Relaxed surfaces of Ca8Ga2Al (C2/m)

Miller indices refer to the conventional cell with roughly a = 18.5 Å, b = 5.3 Å, c = 7.5 Å, beta = 110.9°. A slab's termination, or an adsorbate's site, needn't be the most stable one. Unless it was free, the lattice is the bulk crystal's, which may come from another functional.

A (201) slab (2 Al, 16 Ca and 4 Ga atoms), relaxed in RPBE with the first 10 atoms held:
22
Lattice="5.4055 0 0 2.7028 14.0622 0 0 0 23.1581" pbc="T T F"
Ga 2.703 1.18 9.439
Ca 2.703 7.654 9.921
Ca 5.406 2.897 10.621
Ca 2.703 13.26 10.62
Ca 5.406 10.738 10.864
Ca 5.406 7.014 12.294
Ca 2.703 0.793 12.537
Ca 2.703 4.492 12.538
Ca 2.703 10.098 13.237
Ga 5.406 2.51 13.719
Ca 5.406 1.264 7.54
Ca 5.406 8.707 7.769
Ca 5.406 12.512 7.828
Ca 2.703 4.271 8.408
Ga 2.703 10.636 8.761
Al 5.406 5.848 9.336
Al 5.406 11.905 13.822
Ga 2.703 7.117 14.397
Ca 2.703 13.481 14.75
Ca 5.406 5.24 15.33
Ca 5.406 9.045 15.39
Ca 2.703 2.426 15.619

A (201) slab (2 Al, 16 Ca and 4 Ga atoms), relaxed in RPBE with the first 11 atoms held:
22
Lattice="5.4055 0 0 2.7028 14.0622 0 0 0 23.1581" pbc="T T F"
Ca 5.406 1.264 6.29
Ca 5.406 8.707 6.519
Ca 5.406 12.512 6.578
Ca 2.703 4.271 7.158
Ga 2.703 10.636 7.511
Al 5.406 5.848 8.086
Ga 2.703 1.18 8.189
Ca 2.703 7.654 8.671
Ca 5.406 2.897 9.371
Ca 2.703 13.26 9.37
Ca 5.406 10.738 9.614
Ca 5.406 7.18 11.136
Ca 2.703 0.8 11.275
Ca 2.703 4.572 11.343
Ca 2.703 10.082 11.963
Al 5.406 11.9 12.55
Ga 5.406 2.481 12.556
Ga 2.703 7.154 13.222
Ca 2.703 13.454 13.502
Ca 5.406 5.259 14.111
Ca 5.406 9.122 14.221
Ca 2.703 2.416 14.381

A (201) slab with H added as an adsorbate (2 Al, 16 Ca, 4 Ga and 1 H atoms), relaxed in RPBE with the first 11 atoms held:
23
Lattice="5.4055 0 0 2.7028 14.0622 0 0 0 23.1581" pbc="T T F"
Ca 5.406 1.264 6.29
Ca 5.406 8.707 6.519
Ca 5.406 12.512 6.578
Ca 2.703 4.271 7.158
Ga 2.703 10.636 7.511
Al 5.406 5.848 8.086
Ga 2.703 1.18 8.189
Ca 2.703 7.654 8.671
Ca 5.406 2.897 9.371
Ca 2.703 13.26 9.37
Ca 5.406 10.738 9.614
Ca 5.418 7.031 11.12
Ca 2.692 0.739 11.245
Ca 2.756 4.424 11.751
Ca 2.698 10.159 11.902
Ga 5.378 2.33 12.527
Al 5.398 11.906 12.553
Ga 2.703 7.302 13.008
Ca 2.696 13.396 13.514
Ca 5.652 5.055 14.148
Ca 5.391 9.02 14.076
H 2.421 4.267 14.182
Ca 2.699 2.11 14.433

A (201) slab with H added as an adsorbate (2 Al, 16 Ca, 4 Ga and 1 H atoms), relaxed in RPBE with the first 11 atoms held:
23
Lattice="5.4055 0 0 2.7028 14.0622 0 0 0 23.1581" pbc="T T F"
Ca 5.406 1.264 6.29
Ca 5.406 8.707 6.519
Ca 5.406 12.512 6.578
Ca 2.703 4.271 7.158
Ga 2.703 10.636 7.511
Al 5.406 5.848 8.086
Ga 2.703 1.18 8.189
Ca 2.703 7.654 8.671
Ca 5.406 2.897 9.371
Ca 2.703 13.26 9.37
Ca 5.406 10.738 9.614
Ca 5.433 7.105 11.17
Ca 2.685 0.825 11.294
Ca 2.778 4.549 11.319
Ca 2.694 10.119 11.939
Ga 5.336 2.45 12.502
Al 5.381 11.905 12.523
Ga 2.727 7.209 13.069
Ca 2.667 13.469 13.481
Ca 5.378 9.087 14.144
Ca 5.687 5.15 14.238
Ca 2.571 2.455 14.464
H 1.604 4.023 15.618

A (201) slab with OH added as an adsorbate (2 Al, 16 Ca, 4 Ga, 1 H and 1 O atoms), relaxed in RPBE with the first 11 atoms held:
24
Lattice="5.4055 0 0 2.7028 14.0622 0 0 0 23.1581" pbc="T T F"
Ca 5.406 1.264 6.29
Ca 5.406 8.707 6.519
Ca 5.406 12.512 6.578
Ca 2.703 4.271 7.158
Ga 2.703 10.636 7.511
Al 5.406 5.848 8.086
Ga 2.703 1.18 8.189
Ca 2.703 7.654 8.671
Ca 5.406 2.897 9.371
Ca 2.703 13.26 9.37
Ca 5.406 10.738 9.614
Ca 5.435 7.1 11.165
Ca 2.678 0.819 11.303
Ca 2.775 4.532 11.336
Ca 2.689 10.122 11.938
Ga 5.324 2.431 12.49
Al 5.375 11.905 12.529
Ga 2.73 7.219 13.062
Ca 2.66 13.456 13.484
Ca 5.376 9.074 14.138
Ca 5.687 5.133 14.214
Ca 2.544 2.39 14.514
O 1.619 4.041 15.678
H 2.086 4.583 16.334

A (11-1) slab (3 Al, 24 Ca and 6 Ga atoms, net moment 2.7 μB), relaxed in r2SCAN+rVV10 with the first 11 atoms held:
33
Lattice="9.1294 0 0 -4.2042 8.6294 0 0 0 27.0586" pbc="T T F"
Ca -0.763 3.484 11.823
Ca -0.375 7.001 11.995
Ca 4.845 8.227 12.426
Ca 4.894 3.044 12.615
Al 6.053 0.129 13.529
Ga 6.202 5.655 13.471
Ga 1.701 3.231 13.588
Ca 3.009 5.842 14.443
Ca 3.058 0.659 14.633
Ca -0.851 1.885 15.063
Ca -0.463 5.403 15.235
Ca 2.989 6.848 7.835
Ca 1.891 3.227 7.982
Ca 7.351 3.049 8.116
Ca -1.037 8.175 8.129
Al 0.073 0.413 9.085
Ga 0.14 5.546 9.17
Ga 4.559 3.136 9.455
Ca 6.036 5.837 10.004
Ca 6.169 0.553 10.337
Ca 2.294 1.621 10.964
Ca 2.579 5.213 11.019
Ca 5.324 3.673 16.039
Ca -3.52 7.266 16.095
Ca 1.734 8.333 16.721
Ca 1.867 3.049 17.055
Ga 3.344 5.751 17.603
Ga -1.366 3.34 17.889
Al -1.3 8.473 17.974
Ca -0.19 0.711 18.93
Ca 0.552 5.838 18.942
Ca 6.012 5.66 19.077
Ca 4.914 2.039 19.224

A (201) slab (3 Al, 24 Ca and 6 Ga atoms, net moment 2.6 μB), relaxed in r2SCAN+rVV10:
33
Lattice="5.2992 0 0 2.6496 13.7502 0 0 0 27.5824" pbc="T T F"
Ca 5.299 1.307 7.372
Ca 5.299 8.389 7.745
Ca 5.299 12.175 7.694
Ca 2.65 4.269 8.337
Ga 2.65 10.312 8.674
Ga 2.65 1.179 9.168
Al 5.299 5.726 9.492
Ca 2.65 7.529 10.05
Ca 2.65 12.905 10.293
Ca 5.299 2.767 10.52
Ca 5.299 10.396 10.718
Ca 2.65 0.71 12.237
Ca 2.65 4.454 12.24
Ca 5.299 6.882 12.397
Ca 2.65 9.878 13.185
Ga 5.299 2.47 13.494
Al 5.299 11.579 13.791
Ga 2.65 6.937 14.089
Ca 2.65 13.28 14.397
Ca 2.65 2.526 15.186
Ca 5.299 4.953 15.342
Ca 5.299 8.697 15.346
Ca 5.299 12.762 16.865
Ca 2.65 6.641 17.063
Ca 2.65 10.253 17.289
Ca 5.299 1.878 17.532
Al 2.65 3.682 18.09
Ga 5.299 8.228 18.415
Ga 2.65 12.845 18.908
Ca 5.299 5.138 19.246
Ca 2.65 1.018 19.838
Ca 5.299 10.983 19.888
Ca 2.65 8.1 20.21

A (40-1) slab (3 Al, 24 Ca and 6 Ga atoms, net moment 2.3 μB), relaxed in r2SCAN+rVV10 with the first 11 atoms held:
33
Lattice="5.2992 0 0 2.6496 14.4505 0 0 0 27.6363" pbc="T T F"
Ca 2.65 2.795 11.947
Ca 5.299 5.691 12.058
Ca 5.299 9.625 12.754
Ca 5.299 0.613 12.994
Ca 2.65 11.699 13.963
Ga 5.299 3.445 14.108
Al 2.65 8.486 14.221
Ga 5.299 13.527 14.334
Ca 2.65 5.273 14.48
Ca 2.65 1.908 15.449
Ca 5.299 7.347 15.689
Ca 2.65 9.019 7.528
Ca 5.299 12.035 7.872
Ca 2.65 1.342 8.333
Ca 5.299 6.378 8.512
Al 2.65 14.262 9.39
Ga 5.299 9.352 9.494
Ga 2.65 4.857 9.708
Ca 5.299 3.053 9.756
Ca 2.65 11.172 10.237
Ca 2.65 7.739 10.914
Ca 5.299 13.446 11.225
Ca 5.299 11.203 16.499
Ca 2.65 14.227 16.761
Ca 5.299 3.914 17.202
Ca 2.65 8.606 17.591
Al 2.65 2.177 18.514
Ga 5.299 6.917 18.56
Ga 2.65 11.619 18.554
Ca 2.65 5.427 19.293
Ca 5.299 13.441 19.255
Ca 5.299 9.707 19.796
Ca 5.299 1.776 20.077

A (51-1) slab (4 Al, 32 Ca and 8 Ga atoms, net moment 0.1 μB), relaxed in r2SCAN+rVV10 with the first 22 atoms held:
44
Lattice="9.1294 0 0 -1.2266 12.3848 0 0 0 25.8083" pbc="T T F"
Ga 6.202 7.021 10.515
Ca 8.366 4.315 10.846
Ca 1.769 11.236 10.979
Ca 3.009 7.833 11.083
Ca 2.225 2.329 11.279
Al 0 0 11.401
Ca 5.678 10.056 11.524
Ca 4.894 4.552 11.72
Ca 6.134 1.149 11.824
Ca -0.463 8.069 11.957
Ga 1.701 5.364 12.288
Ga 3.126 10.117 13.521
Ca 5.29 7.412 13.851
Ca -0.08 1.947 13.985
Ca -0.067 10.929 14.088
Ca 8.278 5.425 14.284
Al 6.053 3.096 14.407
Ca 3.829 0.767 14.53
Ca 1.818 7.648 14.726
Ca 3.058 4.246 14.829
Ca 5.59 11.166 14.963
Ga 7.754 8.46 15.293
Ca 2.162 1.824 7.613
Ga 0.032 3.907 8.019
Ca 6.103 4.363 7.97
Ca 4.926 8.187 8.03
Ca 3.714 11.684 8.111
Ca -0.434 6.936 8.3
Al 1.893 9.097 8.556
Ca -0.945 10.506 8.732
Ca 7.804 1.369 8.79
Ca 2.572 5.146 8.98
Ga 4.64 2.145 9.357
Ga 1.414 0.951 16.451
Ca 2.255 10.335 16.828
Ca 7.379 1.727 17.019
Ca 5.772 4.975 17.076
Al 2.934 6.384 17.252
Ca 5.261 8.546 17.508
Ca 1.113 3.797 17.698
Ca -0.099 7.294 17.778
Ca 7.853 11.118 17.839
Ga 4.795 11.574 17.789
Ca 3.892 1.272 18.195

A (71-1) slab (5 Al, 40 Ca and 10 Ga atoms, net moment 1.1 μB), relaxed in r2SCAN+rVV10 with the first 17 atoms held:
55
Lattice="9.1294 0 0 -4.3025 15.7703 0 0 0 26.445" pbc="T T F"
Ca -0.067 11.241 11.417
Ca 2.602 13.507 11.427
Ca 5.29 7.743 11.854
Ca 5.59 11.64 12.23
Ca -0.851 5.875 12.658
Ca 1.818 8.142 12.668
Ca -0.08 2.404 13.027
Ga -1.375 9.047 13.07
Al 6.053 3.612 13.222
Ca 3.058 4.821 13.418
Ga 0.05 13.948 13.375
Ca 3.829 1.349 13.787
Ca -3.143 14.853 13.777
Ca 2.214 11.355 14.215
Ca 2.514 15.252 14.59
Ca 5.202 9.488 15.018
Ca -1.258 11.754 15.028
Ca 5.097 4.178 7.149
Ca 0.067 14.643 7.422
Ca 7.55 0.831 8.055
Ca 1.777 11.173 8.313
Ga 4.694 1.626 8.66
Al -1.236 12.029 8.718
Ca 5.145 13.424 8.689
Ca 5.567 9.782 8.763
Ga 5.943 6.619 8.977
Ca 2.958 7.23 9.089
Ca -1.042 4.454 9.384
Ca 1.886 2.284 9.632
Ca -0.618 8.113 9.812
Ca 4.621 4.318 10.484
Ca -1.17 14.702 10.685
Ga 1.513 5.304 10.856
Ga 3.125 10.309 10.921
Al 4.832 15.708 10.889
Ca 6.209 1.215 11.194
Ca 5.898 6.01 15.251
Ga 4.679 12.686 15.524
Ga 1.464 1.92 15.588
Al 2.972 7.287 15.556
Ca -0.155 8.293 15.76
Ca 7.486 2.907 15.961
Ca -0.707 14.882 16.633
Ca 1.092 4.941 16.813
Ca 4.02 2.771 17.061
Ca -4.283 15.765 17.356
Ga 6.164 0.606 17.468
Al -0.089 10.966 17.727
Ca 2.237 13.213 17.682
Ga 7.413 5.599 17.785
Ca 2.66 9.571 17.755
Ca -3.102 11.822 18.132
Ca 4.557 6.394 18.39
Ca -1.392 8.352 19.023
Ca 7.01 3.047 19.296

A (010) slab (4 Al, 32 Ca and 8 Ga atoms, net moment 3.8 μB), relaxed in r2SCAN+rVV10:
44
Lattice="7.434 0 0 0.8855 17.2512 0 0 0 22.9688" pbc="T T F"
Ca 2.642 1.684 7.341
Ca 6.196 3.009 7.268
Ca 2.124 14.242 7.268
Ca 5.678 15.567 7.341
Ca 3.177 5.325 7.548
Ca 6.072 8.12 7.494
Ca 2.248 9.131 7.494
Ca 5.143 11.926 7.548
Al 0 0 7.599
Ga 7.647 5.6 7.92
Ga 0.673 11.651 7.92
Ga 3.989 3.096 9.966
Ga 4.331 14.155 9.966
Ca 5.645 0.552 10.063
Ca 0.957 3.398 10.056
Al 4.16 8.626 10.101
Ca 7.363 13.853 10.056
Ca 2.675 16.699 10.063
Ca 5.566 5.678 10.192
Ca 2.753 11.573 10.192
Ca 1.424 6.944 10.325
Ca 6.895 10.307 10.325
Ca 2.735 1.681 12.643
Ca 5.584 15.57 12.643
Ca 6.027 2.948 12.777
Ca 2.292 14.303 12.777
Al 0 0 12.868
Ca 3.203 5.227 12.912
Ca 5.949 8.074 12.906
Ca 2.37 9.177 12.906
Ca 5.116 12.024 12.912
Ga 7.605 5.529 13.003
Ga 0.715 11.722 13.003
Ga 3.947 3.025 15.048
Ga 4.373 14.226 15.048
Ca 0.983 3.301 15.421
Al 4.16 8.626 15.37
Ca 7.336 13.951 15.421
Ca 5.522 0.505 15.475
Ca 2.798 16.746 15.475
Ca 1.518 6.942 15.628
Ca 6.802 10.309 15.628
Ca 5.398 5.616 15.701
Ca 2.921 11.635 15.701

A (11-2) slab (4 Al, 32 Ca and 8 Ga atoms, net moment 5.4 μB), relaxed in r2SCAN+rVV10 with the first 22 atoms held:
44
Lattice="9.5991 0 0 -4.1379 11.7373 0 0 0 25.8357" pbc="T T F"
Ga -1.978 10.606 10.526
Ca 6.054 7.655 10.646
Ca 2.068 2.093 10.838
Ca 4.929 4.282 11.127
Ca 1.136 5.515 11.288
Al 2.925 8.209 11.41
Ca 4.714 10.903 11.532
Ca 5.06 0.398 11.693
Ca 7.921 2.588 11.981
Ca -0.203 8.763 12.174
Ga -1.77 5.812 12.294
Ga 3.623 2.973 13.542
Ca 2.056 0.022 13.662
Ca 3.53 6.197 13.854
Ca 6.391 8.386 14.143
Ca 2.599 9.619 14.304
Al 8.526 0.576 14.426
Ca 0.716 3.27 14.548
Ca 6.523 4.503 14.709
Ca -0.215 6.692 14.997
Ca 5.397 1.13 15.19
Ga -0.308 9.916 15.31
Ca 4.877 3.784 7.509
Ca 5.934 9.616 7.717
Ga 6.125 6.585 7.892
Ca 3.397 0.477 8.175
Ca -0.489 1.452 8.152
Ca 3.113 6.768 8.445
Al 1.691 3.884 8.453
Ca -0.598 8.101 8.584
Ca 2.359 10.425 8.897
Ca -1.532 4.668 9.118
Ga 6.301 1.806 9.349
Ga 5.151 6.979 16.486
Ca 3.385 4.116 16.718
Ca 4.954 10.097 16.939
Ca 2.45 0.683 17.252
Ca 8.338 2.016 17.391
Al 0.161 4.901 17.383
Ca 2.342 7.333 17.684
Ca -1.545 8.307 17.661
Ga 5.327 2.199 17.944
Ca 1.379 10.906 18.119
Ca 6.575 5.001 18.327

A (511) slab (5 Al, 40 Ca and 10 Ga atoms, net moment 1 μB), relaxed in r2SCAN+rVV10 with the first 19 atoms held:
55
Lattice="9.1294 0 0 -4.1058 15.3426 0 0 0 27.4952" pbc="T T F"
Ga 6.626 2.686 11.544
Ca -1.591 6.032 11.835
Ca 1.881 6.936 11.78
Ca 0.801 12.197 12.362
Ca 3.717 9.919 12.707
Ca 1.086 0.741 13.235
Ca 2.637 15.179 13.29
Ga 1.998 4.087 13.525
Ca -3.108 12.492 13.628
Al 0.721 9.274 13.748
Ca 4.55 6.055 13.868
Ga -0.556 14.46 13.97
Ca 7.934 3.368 14.206
Ca 4.462 2.463 14.261
Ca -2.275 8.628 14.788
Ca 0.641 6.35 15.133
Ca -0.439 11.611 15.715
Ca 3.034 12.515 15.66
Ga 8.051 0.519 15.951
Ca 1.711 3.785 7.665
Ca 3.595 6.911 8.441
Ca -1.566 8.021 8.351
Ca 6.977 4.257 8.753
Ca 1.29 12.968 8.757
Ga -1.036 11.049 9.101
Ga 0.553 6.096 9.233
Ca 4.97 10.592 9.209
Al 1.914 1.278 9.421
Ca 1.435 9.525 9.675
Ca 7.982 0.502 9.816
Ca -2.358 13.552 10.13
Ca 3.969 4.11 10.833
Ca 0.534 3.463 10.976
Ga 5.002 7.631 11.02
Ca 4.295 0.589 11.111
Al 3.666 12.863 11.125
Ca -1.64 9.601 11.565
Ca 3.082 8.946 15.93
Ca 1.253 2.616 16.384
Al 6.906 5.684 16.37
Ga 5.569 10.917 16.475
Ca 0.908 15.084 16.519
Ca -2.527 14.437 16.662
Ca 3.801 4.995 17.365
Ca 6.696 2.703 17.679
Ca 0.007 9.022 17.82
Al 3.634 1.926 18.075
Ca 5.602 7.956 18.287
Ga 0.889 12.451 18.262
Ga 2.478 7.499 18.394
Ca 0.152 5.579 18.738
Ca 3.594 14.291 18.742
Ca 3.008 10.526 19.144
Ca -2.153 11.636 19.054
Ca -0.269 14.762 19.831

A (100) slab (2 Al, 16 Ca and 4 Ga atoms, net moment 1.7 μB), relaxed in r2SCAN+rVV10 with the first 8 atoms held:
22
Lattice="5.2992 0 0 0 7.434 0 0 0 31.0585" pbc="T T F"
Ca 2.65 7.368 13.229
Ga 2.65 4.342 13.533
Ca 0 2.31 13.692
Ca 0 5.588 14.923
Ca 2.65 2.675 16.136
Al 0 0.885 16.633
Ca 2.65 6.529 17.131
Ca 0 3.617 18.343
Ca 0 5.727 7.389
Al 2.65 4.252 8.361
Ca 0 2.341 8.468
Ca 2.65 7.087 9.595
Ga 0 0.765 11.084
Ca 2.65 2.768 11.058
Ca 0 5.14 11.231
Ca 0 6.925 19.585
Ga 2.65 4.898 19.787
Ca 2.65 1.87 20.186
Ca 0 4.07 21.806
Ga 0 1.059 22.26
Ca 2.65 6.506 22.39
Ca 2.65 2.376 23.752

A (110) slab (3 Al, 24 Ca and 6 Ga atoms, net moment 2.7 μB), relaxed in r2SCAN+rVV10 with the first 13 atoms held:
33
Lattice="7.434 0 0 -3.2743 9.0234 0 0 0 29.9246" pbc="T T F"
Ca -1.484 6.214 12.283
Ca 2.37 7.165 12.576
Ga 3.977 0.629 13.34
Ca 0.951 0.92 13.429
Ca 5.584 3.1 14.099
Ca 1.428 4.276 14.46
Al 4.16 5.911 14.962
Ca -0.542 7.546 15.464
Ca 2.736 8.723 15.826
Ca 3.209 1.879 16.495
Ga 0.182 2.17 16.585
Ca -1.484 4.658 17.349
Ca 2.37 5.609 17.641
Ca 5.275 0.007 7.591
Ca 1.108 1.962 8.302
Ga 3.977 2.428 8.763
Ca -1.694 4.88 8.945
Ca 2.044 5.459 9.225
Al 4.146 7.807 9.828
Ca -0.271 8.826 10.338
Ca 6.107 1.499 10.779
Ga 0.288 3.945 11.495
Ca 3.227 3.252 11.558
Ga 0.598 7.878 18.429
Ca -2.341 8.571 18.366
Ca 5.486 1.3 19.146
Ca 1.156 2.996 19.586
Al 4.174 4.016 20.097
Ca -1.158 6.364 20.699
Ca 2.579 6.943 20.98
Ga 0.182 0.371 21.161
Ca 3.052 0.838 21.623
Ca 6.319 2.793 22.334

A (51-3) slab (5 Al, 40 Ca and 10 Ga atoms, net moment 4.7 μB), relaxed in r2SCAN+rVV10 with the first 19 atoms held:
55
Lattice="9.9361 0 0 2.5845 15.9358 0 0 0 25.4009" pbc="T T F"
Ca 3.068 13.966 10.836
Ga 7.986 0.131 11.238
Ca 8.134 6.263 11.177
Ca 9.757 12.69 11.453
Ca 3.05 10.483 11.802
Ga 2.236 7.106 12.017
Ca 2.088 0.974 12.077
Ca 9.738 9.207 12.419
Ca 5.153 7.702 12.65
Al 5.697 13.904 12.7
Ca 3.657 4.17 12.751
Ca 9.007 2.664 12.982
Ca 6.721 10.898 13.324
Ga 6.573 4.765 13.384
Ca 5.759 1.388 13.599
Ca 11.573 15.118 13.948
Ca 10.611 5.608 14.223
Ga 10.759 11.741 14.163
Ca 8.325 13.842 14.565
Ca 5.999 1.628 7.697
Ca 7.73 7.409 7.783
Ga 7.85 14.153 8.009
Ca 8.962 11.151 8.145
Ca 5.275 15.822 8.124
Ca 10.807 14.271 8.184
Ca 4.507 9.598 8.494
Al 8.072 4.423 8.616
Ca 9.568 1.706 9.237
Ga 1.974 11.445 9.233
Ca 4.758 5.65 9.298
Ca 11.128 8.372 9.321
Ga 3.576 2.488 9.829
Ca 6.122 12.396 9.941
Ca 1.277 4.696 10.074
Al 7.192 9.335 10.332
Ca 7.661 15.537 10.619
Ca 6.461 3.022 10.739
Ca 2.348 8.849 14.662
Ca 3.732 12.271 14.782
Al 1.617 2.537 15.069
Ca 7.532 7.175 15.327
Ca 5.272 15.411 15.46
Ga 5.233 9.383 15.571
Ca 7.617 3.499 16.08
Ca 4.051 6.221 16.103
Ga 6.835 0.426 16.168
Ca 9.177 10.165 16.164
Al 10.673 7.448 16.785
Ca 4.302 2.273 16.907
Ca 10.523 13.536 17.217
Ca 9.783 0.721 17.256
Ca 6.118 11.985 17.277
Ga 3.543 13.655 17.392
Ca 1.079 4.463 17.618
Ca 2.81 10.244 17.704

A (111) slab (6 Al, 48 Ca and 12 Ga atoms, net moment 2.4 μB), relaxed in r2SCAN+rVV10 with the first 28 atoms held:
66
Lattice="9.5991 0 0 2.1461 18.1322 0 0 0 26.7404" pbc="T T F"
Ca 2.003 0.532 11.415
Al 8.136 3.271 11.418
Ca 4.67 6.009 11.421
Ca 3.076 9.598 11.415
Al 9.209 12.337 11.418
Ca 5.743 15.076 11.421
Ca 1.666 4.068 11.922
Ca 2.739 13.134 11.922
Ca 8.463 6.248 12.642
Ca 9.536 15.314 12.642
Ga 1.77 7.271 12.874
Ga 2.844 16.337 12.874
Ca 6.069 8.853 13.16
Ca 7.142 17.919 13.16
Ca 8.741 0.959 13.581
Ca 9.814 10.025 13.581
Ga 3.44 2.541 13.866
Ga 4.514 11.607 13.866
Ca 6.347 3.563 14.099
Ca 7.42 12.629 14.099
Ca 3.545 5.744 14.818
Ca 4.618 14.81 14.818
Ca 2.135 0.214 15.326
Ca 0.541 3.802 15.319
Al 6.674 6.541 15.322
Ca 3.208 9.28 15.326
Ca 1.614 12.868 15.319
Al 7.747 15.607 15.322
Ca 4.188 7.065 7.806
Ca 5.165 15.893 7.798
Ca 3.863 1.508 7.908
Ca 5.327 10.729 7.915
Al 1.062 0.137 8.267
Ca 0.697 3.184 8.561
Ca 1.721 11.963 8.636
Ga 3.468 4.419 9.123
Ca 7.114 5.367 9.208
Ga 4.396 13.299 9.231
Ca 8.19 14.3 9.151
Ca 7.779 0.495 9.772
Ca 1.372 6.68 9.792
Ca 2.337 15.671 9.757
Ga 5.881 8.437 9.982
Ca 8.688 9.469 10.009
Ga 7.076 17.4 9.954
Ca 5.053 2.524 10.969
Ca 6.096 11.586 11.068
Ca 9.787 7.291 15.673
Ca 10.83 16.354 15.772
Ca 7.196 9.408 16.731
Ga 8.807 1.477 16.787
Ga 10.002 10.441 16.758
Ca 4.912 12.197 16.949
Ca 5.958 0.251 16.969
Ca 3.947 3.207 16.983
Ga 1.888 5.579 17.509
Ca 8.769 13.51 17.532
Ca 7.693 4.578 17.589
Ga 2.816 14.458 17.618
Ca 4.563 6.915 18.105
Ca 5.587 15.694 18.179
Al 3.076 0.609 18.473
Ca 10.556 8.148 18.826
Ca 2.421 17.37 18.833
Ca 1.119 2.985 18.943
Ca 2.097 11.813 18.934
